Relaxed structures from a DFT study of these cases:
- the reaction Mo(CO)6 → Mo(CO)5* + CO on wurtzite CoO(0001) with 5.7 bridging OH per nm² (a model of cobalt's native oxide)
- Mo(CO)6 adsorbed on wurtzite CoO(0001) with 5.7 bridging OH per nm² (a model of cobalt's native oxide)

They can include metastable forms and reference structures, such as a clean host or a free molecule. Learned potentials proposed many of the starting structures, and made any amorphous part.

A slab (C6Co48H16MoO62), relaxed in r2SCAN+rVV10 with the first 40 atoms held:
133
Lattice="12.7368 0 0 -6.3684 11.0304 0 0 0 30" pbc="T T F"
H 1.754 0.906 6.001
H 8.122 0.905 6.001
H 0.161 3.662 6
H 6.529 3.664 6.001
H -1.429 6.42 6.001
H 4.937 6.42 6.001
H -3.023 9.176 6.001
H 3.343 9.178 6.001
O 1.616 0.842 6.953
O 7.983 0.842 6.953
O 4.662 0.851 7.036
O 11.029 0.853 7.035
O 0.023 3.598 6.952
O 3.07 3.609 7.035
O 6.391 3.6 6.953
O 9.437 3.61 7.036
O -1.568 6.356 6.953
O 1.477 6.366 7.036
O 4.799 6.357 6.953
O 7.845 6.368 7.035
O -3.161 9.113 6.953
O -0.115 9.124 7.035
O 3.206 9.114 6.953
O 6.253 9.126 7.036
Co -0.131 1.685 7.573
Co 6.238 1.686 7.574
Co -1.722 4.443 7.574
Co 4.645 4.444 7.574
Co -3.314 7.199 7.574
Co 3.053 7.201 7.574
Co -4.906 9.958 7.574
Co 1.46 9.959 7.574
Co 3.228 1.888 7.74
Co 9.595 1.89 7.74
Co 1.635 4.645 7.739
Co 8.002 4.647 7.74
Co 0.044 7.403 7.741
Co 6.411 7.405 7.74
Co -1.55 10.16 7.74
Co 4.818 10.162 7.739
O -0.049 1.832 9.515
O 6.318 1.83 9.517
O -1.641 4.591 9.516
O 4.721 4.591 9.515
O -3.233 7.349 9.516
O 3.134 7.343 9.516
O -4.825 10.104 9.516
O 1.543 10.104 9.517
O 3.212 1.862 9.702
O 9.577 1.862 9.703
O 1.62 4.618 9.701
O 7.99 4.622 9.7
O 0.03 7.376 9.702
O 6.394 7.377 9.702
O -1.562 10.134 9.702
O 4.806 10.135 9.7
Co 1.56 0.924 10.125
Co 7.927 0.922 10.129
Co -0.032 3.682 10.125
Co 6.335 3.684 10.111
Co -1.623 6.441 10.126
Co 4.743 6.438 10.13
Co -3.215 9.198 10.126
Co 3.154 9.194 10.115
Co 4.785 0.939 10.409
Co 11.156 0.941 10.402
Co 3.194 3.696 10.41
Co 9.564 3.7 10.404
Co 1.604 6.453 10.409
Co 7.972 6.459 10.405
Co 0.012 9.211 10.408
Co 6.381 9.212 10.406
O 1.547 0.851 12.046
O -0.045 3.606 12.046
O 6.322 3.623 12.031
O -1.634 6.372 12.048
O -3.227 9.127 12.047
O 3.151 9.111 12.036
O 7.915 0.845 12.054
O 4.733 6.363 12.052
O 4.769 0.91 12.389
O 11.133 0.907 12.382
O 3.176 3.663 12.39
O 9.547 3.672 12.383
O 1.585 6.42 12.388
O 7.953 6.43 12.384
O -0.002 9.178 12.388
O 6.362 9.178 12.386
Co 6.407 1.848 12.726
Co -1.546 4.596 12.749
Co 1.649 10.089 12.74
Co 0.043 1.83 12.752
Co 4.82 4.588 12.76
Co 3.229 7.342 12.758
Co -3.138 7.352 12.753
Co -4.732 10.106 12.753
Co 3.044 1.769 13.036
Co 9.416 1.771 13.01
Co 1.451 4.525 13.034
Co 7.821 4.538 13.02
Co -0.135 7.286 13.038
Co 6.229 7.285 13.037
Co -1.728 10.039 13.038
Co 4.642 10.039 13.02
O 1.399 2.631 14.102
O 7.76 2.652 14.075
O -0.188 5.392 14.102
O 6.186 5.386 14.105
O 4.587 8.148 14.104
O -1.777 8.151 14.104
O -3.376 10.908 14.099
O 3.009 10.884 14.098
H 7.613 2.662 15.024
H 2.932 10.748 15.046
H 1.264 2.587 15.051
H -0.316 5.327 15.051
H 6.076 5.336 15.058
H -1.901 8.106 15.055
H 4.478 8.096 15.056
H -3.496 10.861 15.05
O 6.381 0.013 15.505
O 10.634 2.515 15.787
C 7.121 0.497 16.227
C 9.785 2.068 16.404
O 6.739 4.061 17.443
C 7.312 3.078 17.546
Mo 8.348 1.308 17.685
C 3.025 10.571 17.745
O 3.609 9.589 17.754
C 7.021 0.595 19.073
C 9.459 2.044 19.24
O 6.301 0.199 19.866
O 10.061 2.439 20.127
